Relaxed point defects in TiGe2O6 (Pbcn)

Each is one defect in a periodic cell, named by the atoms that it adds and removes. Nearby atoms may have rearranged, and its site needn't be the most stable one. Unless it was free, the lattice is the bulk crystal's, which may come from another functional.

One interstitial F atom (FGe32O96Ti16, charge -1), loosely relaxed in r2SCAN:
145
Lattice="8.8876 -5.3425 0 -8.8876 -5.3425 0 0 0 -14.5691" pbc="T T T"
O -1.363 -8.739 -14.179
O 3.498 -6.005 -14.153
O -0.934 -0.681 -14.156
O 3.12 -8.715 -14.092
O -5.368 -6.02 -14.149
O -0.904 -6.034 -14.146
O -1.285 -3.344 -14.15
O 3.154 -3.334 -14.142
Ge -0.017 -9.871 -13.423
Ge 2.183 -7.195 -13.399
Ge -4.376 -4.583 -13.387
Ge 0.008 -4.542 -13.373
Ge 4.45 -4.546 -13.372
Ge -2.233 -1.873 -13.376
Ge 2.207 -1.86 -13.375
Ge -2.166 -7.26 -13.346
O 0.672 -8.232 -12.89
O -3.467 -8.474 -12.584
O -3.107 -5.824 -12.641
O 1.26 -5.752 -12.594
O 5.685 -5.793 -12.602
O -7.619 -5.729 -12.618
O -3.447 -3.124 -12.612
O 0.967 -3.098 -12.601
O -0.955 -9.786 -11.803
O -5.738 -7.085 -11.773
O 3.236 -7.011 -11.82
O -0.953 -4.404 -11.778
O 3.473 -4.392 -11.778
O -1.261 -1.736 -11.779
O -1.254 -7.121 -11.709
O -5.095 -4.642 -11.726
F 1.995 -8.888 -11.334
Ti -4.483 -2.846 -10.958
Ti 0.134 -8.255 -10.933
Ti -2.198 -5.501 -10.936
Ti 2.227 -5.467 -10.922
Ti 6.66 -5.471 -10.925
Ti -6.659 -5.406 -10.93
Ti -0.005 -2.792 -10.922
Ti 4.425 -2.786 -10.931
O -3.223 -7.074 -10.063
O 5.665 -7.113 -10.106
O 0.966 -4.396 -10.076
O 5.392 -4.411 -10.082
O 1.257 -1.731 -10.089
O 0.79 -9.916 -9.957
O 1.211 -7.029 -10.029
O -3.4 -4.408 -10.016
O -1.012 -8.483 -9.27
O -5.695 -5.795 -9.26
O -1.228 -5.813 -9.255
O 3.201 -5.808 -9.258
O -0.991 -3.134 -9.262
O 3.439 -3.135 -9.265
O 3.463 -8.483 -9.248
O 7.564 -5.828 -9.234
Ge -2.206 -7.235 -8.499
Ge 2.218 -7.227 -8.473
Ge -4.443 -4.562 -8.486
Ge -0.019 -4.559 -8.487
Ge 4.422 -4.551 -8.486
Ge -2.26 -1.909 -8.493
Ge 2.208 -1.868 -8.487
Ge -0.098 -9.907 -8.421
O -3.178 -8.688 -7.71
O 1.256 -8.683 -7.695
O -3.503 -6.019 -7.703
O 0.943 -6.001 -7.691
O 5.358 -6.022 -7.711
O -3.187 -3.341 -7.688
O 1.264 -3.338 -7.714
O 0.905 -0.685 -7.684
O -1.29 -7.366 -6.854
O -5.396 -4.69 -6.857
O -0.954 -4.688 -6.853
O 3.487 -4.684 -6.856
O -1.302 -2.021 -6.853
O 3.147 -2.012 -6.859
O -0.983 -10.041 -6.812
O 3.15 -7.359 -6.847
Ge -2.261 -8.805 -6.079
Ge 2.198 -8.825 -6.093
Ge -4.45 -6.143 -6.095
Ge -0.006 -6.149 -6.088
Ge 4.435 -6.149 -6.09
Ge -2.234 -3.474 -6.085
Ge 2.201 -3.479 -6.101
Ge -0.009 -0.828 -6.076
O -3.473 -7.552 -5.3
O 0.976 -7.56 -5.296
O -7.672 -4.891 -5.293
O -3.224 -4.882 -5.295
O 1.219 -4.884 -5.299
O 5.653 -4.884 -5.298
O -3.461 -2.21 -5.294
O 0.98 -2.227 -5.294
O -1.278 -8.953 -4.489
O -5.421 -6.281 -4.496
O -0.985 -6.291 -4.499
O 3.466 -6.287 -4.49
O -5.707 -3.615 -4.5
O -1.261 -3.62 -4.493
O 3.173 -3.611 -4.503
O -0.98 -0.953 -4.487
Ti -4.472 -7.894 -3.649
Ti -0.008 -7.906 -3.643
Ti 4.439 -7.905 -3.647
Ti -6.675 -5.219 -3.642
Ti -2.232 -5.232 -3.645
Ti 2.211 -5.223 -3.65
Ti 6.65 -5.231 -3.649
Ti -0.005 -2.566 -3.643
O 1.264 -8.949 -2.801
O -3.488 -6.288 -2.8
O 0.942 -6.272 -2.827
O 5.397 -6.284 -2.798
O -3.183 -3.612 -2.802
O 1.254 -3.607 -2.792
O 5.676 -3.613 -2.811
O 0.955 -0.942 -2.806
O -0.994 -7.558 -1.993
O 3.48 -7.581 -1.981
O -5.68 -4.895 -1.985
O -1.237 -4.886 -1.99
O 3.193 -4.893 -1.992
O 7.634 -4.884 -2.002
O -0.993 -2.215 -1.992
O 3.448 -2.22 -1.989
Ge -2.256 -8.805 -1.22
Ge 2.239 -8.82 -1.192
Ge -4.444 -6.161 -1.196
Ge -0.004 -6.142 -1.21
Ge 4.426 -6.144 -1.201
Ge -2.214 -3.467 -1.203
Ge 2.225 -3.474 -1.191
Ge -0.017 -0.799 -1.215
O 0.923 -10.018 -0.472
O 1.349 -7.296 -0.522
O -3.505 -4.674 -0.459
O -3.162 -7.345 -0.434
O 0.933 -4.666 -0.44
O 5.355 -4.68 -0.449
O -3.162 -2.006 -0.439
O 1.283 -1.996 -0.44

One interstitial F atom (FGe32O96Ti16, charge +1), loosely relaxed in r2SCAN:
145
Lattice="8.8876 -5.3425 0 -8.8876 -5.3425 0 0 0 -14.5691" pbc="T T T"
O -1.295 -8.677 -14.167
O 3.171 -8.693 -14.157
O -5.443 -6.058 -14.185
O -0.938 -6.034 -14.189
O 3.5 -6.02 -14.163
O -0.919 -0.611 -14.193
O -1.331 -3.354 -14.081
O 3.104 -3.36 -14.144
Ge 0.063 -4.558 -13.488
Ge 0.024 -9.85 -13.395
Ge -2.259 -7.227 -13.409
Ge 2.23 -7.23 -13.39
Ge -4.552 -4.647 -13.413
Ge 4.419 -4.55 -13.393
Ge 2.152 -1.904 -13.377
Ge -2.147 -1.741 -13.444
O 1.29 -5.803 -12.658
O -3.51 -8.474 -12.613
O 0.986 -8.459 -12.592
O -7.672 -5.8 -12.592
O -3.254 -5.784 -12.613
O 5.657 -5.805 -12.611
F -3.532 -3.075 -12.641
O 0.897 -3.145 -12.569
O -0.777 -4.971 -11.879
O -0.973 -9.745 -11.806
O -1.379 -7.212 -11.777
O -5.747 -7.082 -11.791
O 3.193 -7.095 -11.78
O -5.417 -4.39 -11.81
O 3.445 -4.413 -11.787
O -1.239 -1.596 -11.829
O -1.559 -3.87 -11.395
Ti -0.042 -8.143 -10.934
Ti -2.329 -5.559 -10.902
Ti -6.684 -5.444 -10.926
Ti 2.151 -5.438 -10.942
Ti 6.642 -5.421 -10.937
Ti 4.391 -2.813 -10.94
Ti -0.038 -2.662 -10.874
Ti -4.529 -2.788 -10.809
O 0.942 -9.726 -10.085
O 5.703 -7.081 -10.098
O 1.21 -7.037 -10.099
O -3.601 -4.415 -10.067
O 5.361 -4.395 -10.085
O 0.889 -4.342 -10.104
O 1.259 -1.674 -10.057
O -3.255 -7.079 -10.043
O -1.015 -8.449 -9.272
O -5.713 -5.775 -9.256
O -1.295 -5.763 -9.258
O 3.157 -5.775 -9.287
O 7.623 -5.764 -9.286
O 3.413 -3.115 -9.277
O 3.399 -8.438 -9.239
O -0.933 -3 -9.159
Ge -0.034 -9.865 -8.477
Ge -2.24 -7.201 -8.458
Ge 2.161 -7.162 -8.474
Ge -4.477 -4.546 -8.454
Ge -0.05 -4.497 -8.477
Ge 4.394 -4.525 -8.485
Ge -2.242 -1.834 -8.462
Ge 2.213 -1.846 -8.454
O -3.192 -8.667 -7.719
O 1.244 -8.651 -7.723
O -3.524 -5.994 -7.694
O 0.893 -5.972 -7.723
O 5.344 -5.992 -7.731
O -3.188 -3.319 -7.719
O 1.272 -3.321 -7.711
O 0.91 -0.645 -7.711
O -0.972 -10.008 -6.864
O -1.302 -7.339 -6.854
O 3.125 -7.324 -6.867
O -5.417 -4.665 -6.85
O -0.974 -4.653 -6.851
O 3.471 -4.668 -6.864
O -1.335 -1.963 -6.822
O 3.151 -1.992 -6.85
Ge -2.257 -8.807 -6.097
Ge 2.187 -8.788 -6.1
Ge -4.455 -6.125 -6.075
Ge -0.026 -6.114 -6.087
Ge 4.419 -6.126 -6.094
Ge -2.26 -3.45 -6.087
Ge 2.189 -3.454 -6.089
Ge -0.02 -0.782 -6.085
O -3.473 -7.546 -5.307
O 0.961 -7.535 -5.318
O -7.682 -4.861 -5.31
O -3.241 -4.863 -5.294
O 1.208 -4.871 -5.308
O 5.651 -4.878 -5.313
O -3.489 -2.2 -5.308
O 0.964 -2.198 -5.306
O -1.284 -8.948 -4.508
O -5.428 -6.275 -4.492
O -0.989 -6.269 -4.495
O 3.459 -6.275 -4.495
O -5.725 -3.595 -4.506
O -1.286 -3.596 -4.492
O 3.17 -3.605 -4.506
O -0.978 -0.925 -4.48
Ti -4.456 -7.9 -3.665
Ti -0.016 -7.902 -3.674
Ti 4.433 -7.897 -3.653
Ti -6.682 -5.208 -3.667
Ti 2.199 -5.22 -3.658
Ti 6.639 -5.218 -3.659
Ti -2.238 -5.208 -3.644
Ti -0.024 -2.549 -3.65
O 1.24 -8.949 -2.808
O -3.492 -6.283 -2.81
O 0.949 -6.29 -2.814
O 5.401 -6.287 -2.795
O -3.207 -3.605 -2.775
O 1.243 -3.603 -2.817
O 5.676 -3.615 -2.803
O 0.966 -0.941 -2.81
O -1.013 -7.565 -2.016
O 3.448 -7.549 -1.992
O -5.683 -4.875 -2.007
O -1.258 -4.883 -1.98
O 3.201 -4.876 -2.006
O 7.649 -4.878 -2.009
O -0.994 -2.218 -1.968
O 3.436 -2.209 -2.003
Ge -2.228 -8.817 -1.222
Ge 2.225 -8.803 -1.226
Ge -0.027 -6.178 -1.237
Ge -4.47 -6.145 -1.238
Ge 4.42 -6.129 -1.22
Ge -2.231 -3.472 -1.186
Ge 2.227 -3.453 -1.237
Ge 0.003 -0.777 -1.242
O -3.189 -7.356 -0.452
O 0.94 -4.688 -0.504
O 0.957 -10.017 -0.446
O 1.28 -7.364 -0.445
O -3.539 -4.688 -0.415
O 5.373 -4.68 -0.441
O -3.163 -2.006 -0.41
O 1.237 -2.028 -0.435

One interstitial F atom (FGe32O96Ti16, charge +3), loosely relaxed in r2SCAN:
145
Lattice="8.8876 -5.3425 0 -8.8876 -5.3425 0 0 0 -14.5691" pbc="T T T"
O 3.125 -8.675 -14.153
O -5.421 -6.04 -14.174
O -0.9 -0.599 -14.176
O -1.292 -8.657 -14.147
O -0.928 -5.977 -14.139
O 3.507 -6.006 -14.146
O -1.28 -3.312 -14.132
O 3.123 -3.338 -14.143
Ge 0.112 -4.515 -13.493
Ge -2.144 -1.724 -13.478
Ge 0.029 -9.833 -13.393
Ge -2.238 -7.202 -13.403
Ge 2.203 -7.191 -13.396
Ge -4.575 -4.589 -13.435
Ge 4.436 -4.52 -13.404
Ge 2.178 -1.869 -13.388
F -3.687 -2.95 -12.723
O -3.493 -8.433 -12.601
O 0.97 -8.431 -12.582
O -7.659 -5.779 -12.587
O -3.277 -5.777 -12.612
O 1.249 -5.764 -12.618
O 5.69 -5.773 -12.619
O 0.947 -3.115 -12.578
O -2.033 -4.041 -11.929
O -0.974 -9.753 -11.795
O -5.738 -7.068 -11.78
O -1.333 -7.076 -11.775
O 3.155 -7.072 -11.77
O -5.403 -4.376 -11.796
O 3.466 -4.411 -11.792
O -1.289 -1.752 -11.818
O -0.797 -4.609 -11.72
Ti -0.034 -8.136 -10.922
Ti 2.212 -5.466 -10.923
Ti 6.635 -5.454 -10.925
Ti -6.677 -5.434 -10.927
Ti 4.368 -2.825 -10.935
Ti 0.041 -2.715 -10.871
Ti -2.348 -5.585 -10.765
Ti -4.57 -2.782 -10.8
O 0.94 -9.736 -10.085
O 1.207 -7.055 -10.08
O 5.673 -7.092 -10.102
O 0.927 -4.374 -10.092
O 5.377 -4.412 -10.082
O 1.248 -1.694 -10.058
O -3.257 -7.096 -10.034
O -3.585 -4.416 -10.025
O -1.029 -8.478 -9.274
O -5.71 -5.791 -9.26
O 3.173 -5.803 -9.277
O 7.64 -5.822 -9.296
O -1.02 -3.138 -9.298
O 3.417 -3.136 -9.274
O 3.388 -8.459 -9.232
O -1.277 -5.811 -9.23
Ge -0.035 -9.885 -8.476
Ge 2.154 -7.183 -8.451
Ge -0.032 -4.515 -8.459
Ge 4.411 -4.544 -8.472
Ge -2.252 -1.87 -8.48
Ge -2.243 -7.247 -8.425
Ge -4.487 -4.557 -8.424
Ge 2.228 -1.853 -8.442
O -3.192 -8.693 -7.703
O 1.239 -8.669 -7.715
O -3.527 -6.021 -7.692
O 0.901 -5.985 -7.714
O 5.353 -6.013 -7.728
O -3.193 -3.337 -7.716
O 1.261 -3.324 -7.723
O 0.922 -0.658 -7.718
O -0.974 -10.036 -6.868
O 3.128 -7.346 -6.861
O -0.972 -4.671 -6.856
O 3.47 -4.687 -6.866
O -1.301 -2.011 -6.875
O -1.295 -7.365 -6.84
O -5.42 -4.687 -6.837
O 3.156 -2.014 -6.846
Ge -2.251 -8.83 -6.075
Ge 2.18 -8.803 -6.086
Ge -4.446 -6.143 -6.063
Ge -0.021 -6.128 -6.077
Ge 4.426 -6.142 -6.089
Ge -2.256 -3.458 -6.088
Ge 2.191 -3.47 -6.084
Ge -0.012 -0.798 -6.091
O -3.466 -7.561 -5.3
O 0.962 -7.548 -5.31
O -7.676 -4.88 -5.309
O -3.231 -4.876 -5.3
O 1.212 -4.881 -5.308
O 5.654 -4.894 -5.305
O -3.479 -2.212 -5.311
O 0.967 -2.214 -5.317
O -1.273 -8.963 -4.498
O -5.421 -6.286 -4.488
O -0.986 -6.277 -4.491
O 3.462 -6.284 -4.496
O -5.721 -3.602 -4.501
O -1.279 -3.604 -4.5
O 3.176 -3.615 -4.507
O -0.981 -0.943 -4.502
Ti -4.45 -7.908 -3.66
Ti -0.018 -7.898 -3.661
Ti 4.431 -7.894 -3.651
Ti -6.671 -5.209 -3.663
Ti -2.236 -5.207 -3.65
Ti 2.205 -5.222 -3.655
Ti -0.017 -2.551 -3.655
Ti 6.652 -5.228 -3.649
O 1.243 -8.944 -2.809
O -3.484 -6.277 -2.809
O 0.948 -6.28 -2.81
O 5.397 -6.282 -2.798
O -3.2 -3.602 -2.783
O 1.256 -3.595 -2.817
O 5.691 -3.61 -2.799
O 0.964 -0.933 -2.816
O -1.004 -7.553 -1.993
O 3.447 -7.544 -1.985
O -5.682 -4.87 -1.993
O -1.252 -4.876 -1.976
O 3.209 -4.868 -2.002
O 7.649 -4.872 -1.996
O -0.987 -2.198 -1.983
O 3.454 -2.199 -1.995
Ge -2.221 -8.799 -1.218
Ge 2.215 -8.786 -1.233
Ge -4.454 -6.125 -1.24
Ge -0.03 -6.146 -1.234
Ge 4.417 -6.118 -1.222
Ge -2.216 -3.451 -1.209
Ge 2.245 -3.435 -1.243
Ge 0.01 -0.762 -1.244
O 0.964 -4.673 -0.506
O 0.955 -9.996 -0.444
O -3.17 -7.326 -0.444
O 1.266 -7.332 -0.441
O -3.534 -4.654 -0.41
O 5.378 -4.662 -0.441
O -3.15 -1.982 -0.435
O 1.256 -2.004 -0.439

One interstitial F atom (FGe32O96Ti16, atomic moments summing to 0.9 μB), loosely relaxed in r2SCAN:
145
Lattice="8.8876 -5.3425 0 -8.8876 -5.3425 0 0 0 -14.5691" pbc="T T T"
O -1.325 -8.719 -14.157
O 3.534 -5.976 -14.168
O -0.956 -0.708 -14.176
O 3.12 -8.696 -14.099
O -5.377 -6.013 -14.143
O -0.907 -6.037 -14.137
O -1.288 -3.351 -14.147
O 3.166 -3.333 -14.141
Ge -0.049 -9.957 -13.432
Ge -2.201 -7.236 -13.356
Ge 2.269 -7.126 -13.444
Ge -4.399 -4.578 -13.372
Ge 0.01 -4.543 -13.375
Ge 4.474 -4.525 -13.372
Ge -2.241 -1.89 -13.374
Ge 2.21 -1.871 -13.376
O 0.699 -8.244 -12.987
O -3.453 -8.468 -12.575
O -7.641 -5.761 -12.62
O -3.145 -5.819 -12.609
O 1.269 -5.771 -12.602
O 5.695 -5.792 -12.596
O -3.451 -3.13 -12.601
O 0.974 -3.112 -12.595
O -0.917 -9.776 -11.793
O -5.737 -7.075 -11.77
O 3.218 -7.047 -11.817
O -0.953 -4.418 -11.778
O 3.483 -4.4 -11.78
O -1.26 -1.739 -11.781
O -1.25 -7.122 -11.729
O -5.186 -4.567 -11.724
F 1.759 -8.888 -11.544
Ti -2.208 -5.484 -10.92
Ti 2.23 -5.469 -10.919
Ti 6.668 -5.476 -10.917
Ti -6.685 -5.403 -10.922
Ti -4.454 -2.826 -10.945
Ti -0.001 -2.797 -10.921
Ti 4.418 -2.781 -10.923
Ti 0.018 -8.213 -10.846
O -3.211 -7.076 -10.065
O 5.68 -7.098 -10.09
O 0.968 -4.404 -10.077
O 5.404 -4.412 -10.083
O 1.254 -1.73 -10.086
O 1.213 -7.041 -10.036
O -3.421 -4.401 -10.03
O 0.848 -9.88 -9.917
O 3.423 -8.502 -9.288
O -5.69 -5.808 -9.27
O -1.231 -5.818 -9.256
O 3.209 -5.821 -9.267
O -0.992 -3.139 -9.265
O 3.443 -3.143 -9.268
O -1.016 -8.487 -9.247
O 7.593 -5.823 -9.236
Ge -2.232 -7.215 -8.475
Ge 2.213 -7.228 -8.471
Ge -4.461 -4.556 -8.487
Ge -0.015 -4.556 -8.481
Ge 4.429 -4.556 -8.485
Ge -2.241 -1.901 -8.48
Ge 2.213 -1.872 -8.483
Ge -0.068 -9.921 -8.396
O -3.176 -8.685 -7.71
O 1.249 -8.676 -7.68
O -3.512 -6.01 -7.704
O 0.942 -6.003 -7.695
O 5.371 -6.017 -7.711
O -3.192 -3.339 -7.699
O 1.269 -3.341 -7.715
O 0.918 -0.693 -7.67
O -1.29 -7.364 -6.853
O 3.161 -7.365 -6.858
O -5.404 -4.691 -6.861
O -0.957 -4.691 -6.856
O 3.49 -4.69 -6.86
O -1.296 -2.027 -6.85
O 3.155 -2.018 -6.861
O -0.98 -10.047 -6.808
Ge -2.259 -8.806 -6.076
Ge 2.202 -8.819 -6.085
Ge 4.442 -6.15 -6.09
Ge -4.455 -6.143 -6.091
Ge -0.003 -6.146 -6.084
Ge -2.242 -3.479 -6.088
Ge 2.207 -3.482 -6.098
Ge -0.002 -0.832 -6.064
O -3.471 -7.551 -5.298
O 0.983 -7.554 -5.292
O -7.67 -4.888 -5.288
O -3.228 -4.886 -5.297
O 1.222 -4.885 -5.298
O 5.658 -4.884 -5.297
O -3.461 -2.215 -5.297
O 0.985 -2.232 -5.291
O -1.271 -8.951 -4.49
O -5.42 -6.285 -4.493
O -0.982 -6.29 -4.495
O 3.47 -6.29 -4.494
O -5.705 -3.617 -4.497
O -1.266 -3.624 -4.495
O 3.179 -3.615 -4.502
O -0.977 -0.958 -4.482
Ti 6.663 -5.224 -3.652
Ti -4.464 -7.899 -3.646
Ti -0.001 -7.903 -3.644
Ti 4.44 -7.905 -3.647
Ti -6.672 -5.222 -3.644
Ti -2.237 -5.233 -3.649
Ti 2.218 -5.226 -3.65
Ti -0.005 -2.579 -3.645
O 1.262 -8.952 -2.795
O -3.487 -6.287 -2.792
O 0.948 -6.273 -2.818
O 5.411 -6.286 -2.806
O -3.19 -3.616 -2.796
O 1.257 -3.615 -2.789
O 5.687 -3.61 -2.804
O 0.963 -0.952 -2.81
O -0.987 -7.556 -1.985
O 3.475 -7.567 -1.978
O -5.68 -4.89 -1.981
O -1.24 -4.885 -1.988
O 3.21 -4.886 -1.993
O 7.645 -4.883 -1.999
O -0.995 -2.223 -1.994
O 3.452 -2.216 -1.984
Ge -2.232 -8.8 -1.22
Ge 2.237 -8.821 -1.197
Ge -4.45 -6.152 -1.195
Ge -0.012 -6.127 -1.218
Ge 4.452 -6.131 -1.221
Ge -2.22 -3.47 -1.203
Ge 2.232 -3.472 -1.195
Ge -0.011 -0.812 -1.232
O 0.921 -10.034 -0.465
O 1.334 -7.298 -0.505
O -3.159 -7.347 -0.427
O -3.507 -4.678 -0.439
O 0.94 -4.672 -0.435
O 5.388 -4.673 -0.443
O -3.169 -2.012 -0.435
O 1.282 -2.007 -0.437

One interstitial F atom (FGe32O96Ti16, charge +2, atomic moments summing to 0.9 μB), loosely relaxed in r2SCAN:
145
Lattice="8.8876 -5.3425 0 -8.8876 -5.3425 0 0 0 -14.5691" pbc="T T T"
O -1.291 -8.666 -14.164
O 3.174 -8.676 -14.155
O -5.434 -6.046 -14.183
O -0.933 -6.007 -14.161
O 3.492 -6.009 -14.164
O -0.913 -0.599 -14.196
O 3.104 -3.351 -14.144
O -1.321 -3.346 -14.072
Ge 0.097 -4.535 -13.509
Ge -2.144 -1.72 -13.459
Ge 0.025 -9.839 -13.398
Ge -2.257 -7.225 -13.405
Ge 2.218 -7.216 -13.394
Ge -4.548 -4.628 -13.423
Ge 4.42 -4.543 -13.402
Ge 2.172 -1.877 -13.391
O -3.513 -8.47 -12.606
O 0.986 -8.452 -12.587
O -7.671 -5.798 -12.583
O -3.253 -5.774 -12.6
O 1.26 -5.788 -12.641
O 5.654 -5.803 -12.612
F -3.496 -3.093 -12.615
O 0.899 -3.135 -12.57
O -0.863 -4.913 -11.863
O -0.974 -9.744 -11.806
O -1.378 -7.197 -11.771
O -5.749 -7.074 -11.787
O 3.187 -7.082 -11.787
O -5.414 -4.372 -11.817
O 3.44 -4.415 -11.792
O -1.235 -1.601 -11.839
O -1.555 -3.858 -11.339
Ti -0.047 -8.146 -10.93
Ti -2.417 -5.624 -10.853
Ti 2.164 -5.451 -10.931
Ti -6.673 -5.422 -10.925
Ti 6.638 -5.418 -10.942
Ti 4.362 -2.839 -10.948
Ti 0.027 -2.595 -10.902
Ti -4.55 -2.782 -10.812
O 0.941 -9.728 -10.083
O 5.702 -7.095 -10.109
O 1.21 -7.041 -10.097
O -3.622 -4.433 -10.065
O 5.357 -4.406 -10.08
O 0.862 -4.348 -10.145
O -3.271 -7.107 -10.027
O 1.273 -1.658 -10.043
O -1.021 -8.46 -9.27
O -5.71 -5.776 -9.253
O -1.3 -5.78 -9.27
O 3.153 -5.78 -9.284
O 7.63 -5.786 -9.295
O 3.403 -3.123 -9.278
O 3.395 -8.444 -9.24
O -0.956 -3.033 -9.226
Ge -0.034 -9.872 -8.474
Ge 2.157 -7.173 -8.467
Ge -0.037 -4.52 -8.489
Ge 4.392 -4.525 -8.478
Ge -2.266 -1.826 -8.468
Ge -2.238 -7.217 -8.438
Ge -4.487 -4.549 -8.439
Ge 2.225 -1.841 -8.439
O -3.196 -8.674 -7.711
O 1.243 -8.659 -7.72
O -3.524 -6.002 -7.694
O 0.892 -5.981 -7.728
O 5.339 -5.994 -7.731
O -3.185 -3.328 -7.735
O 1.263 -3.325 -7.729
O 0.916 -0.647 -7.709
O -0.978 -10.023 -6.867
O 3.126 -7.333 -6.868
O -0.974 -4.664 -6.871
O 3.463 -4.675 -6.866
O -1.316 -1.988 -6.863
O -1.297 -7.35 -6.848
O -5.418 -4.674 -6.843
O 3.154 -2.004 -6.846
Ge -2.257 -8.816 -6.087
Ge 2.184 -8.791 -6.092
Ge -4.449 -6.131 -6.068
Ge -0.025 -6.117 -6.084
Ge 4.416 -6.131 -6.091
Ge -2.257 -3.458 -6.097
Ge 2.182 -3.462 -6.088
Ge -0.014 -0.783 -6.085
O -3.469 -7.551 -5.304
O 0.962 -7.537 -5.315
O -7.681 -4.865 -5.306
O -3.236 -4.866 -5.298
O 1.206 -4.875 -5.311
O 5.647 -4.882 -5.309
O -3.482 -2.205 -5.319
O 0.961 -2.204 -5.314
O -1.279 -8.955 -4.505
O -5.426 -6.279 -4.491
O -0.988 -6.272 -4.494
O 3.461 -6.281 -4.495
O -5.721 -3.597 -4.504
O -1.282 -3.601 -4.504
O 3.169 -3.61 -4.509
O -0.985 -0.937 -4.496
Ti -4.455 -7.906 -3.665
Ti -0.015 -7.902 -3.669
Ti 4.438 -7.899 -3.654
Ti -6.675 -5.207 -3.663
Ti 2.201 -5.222 -3.657
Ti 6.643 -5.221 -3.656
Ti -0.025 -2.551 -3.652
Ti -2.235 -5.208 -3.645
O 1.242 -8.948 -2.804
O -3.486 -6.283 -2.811
O 0.951 -6.288 -2.812
O 5.404 -6.288 -2.794
O -3.2 -3.605 -2.775
O 1.246 -3.6 -2.82
O 5.681 -3.615 -2.8
O 0.964 -0.939 -2.816
O -1.013 -7.559 -2.009
O 3.449 -7.546 -1.993
O -5.679 -4.871 -2.003
O -1.253 -4.881 -1.974
O 3.207 -4.869 -2.01
O 7.653 -4.873 -2.009
O -0.991 -2.214 -1.965
O 3.442 -2.201 -2.002
Ge -2.225 -8.812 -1.221
Ge 2.229 -8.796 -1.228
Ge -0.029 -6.171 -1.238
Ge -4.461 -6.137 -1.241
Ge 4.417 -6.126 -1.223
Ge -2.224 -3.468 -1.188
Ge 2.237 -3.443 -1.247
Ge 0.008 -0.768 -1.247
O 0.956 -4.686 -0.515
O 0.966 -10.013 -0.441
O 1.274 -7.357 -0.441
O -3.184 -7.346 -0.446
O -3.528 -4.681 -0.411
O 5.376 -4.679 -0.44
O -3.165 -2.007 -0.406
O 1.241 -2.022 -0.435
